Relaxed surfaces of Ti2SnC (P63/mmc)

Miller indices refer to the conventional cell with roughly a = 3.2 Å, c = 13.7 Å. A slab's termination, or an adsorbate's site, needn't be the most stable one. Unless it was free, the lattice is the bulk crystal's, which may come from another functional.

A (0001) slab with Sn3Ti2 beyond the crystal's formula (C2Sn5Ti6), relaxed in r2SCAN:
13
Lattice="3.1635 0 0 -1.5817 2.7396 0 0 0 42.175" pbc="T T F"
Sn 0 1.826 9.523
Ti 1.582 0.913 11.94
Sn 0 1.826 14.206
Ti 1.582 0.913 16.545
C 0 0 17.657
Ti 0 1.826 18.765
Sn 1.582 0.913 21.089
Ti 0 1.826 23.413
C 0 0 24.523
Ti 1.582 0.913 25.633
Sn 0 1.826 27.97
Ti 1.582 0.913 30.231
Sn 0 0 32.643
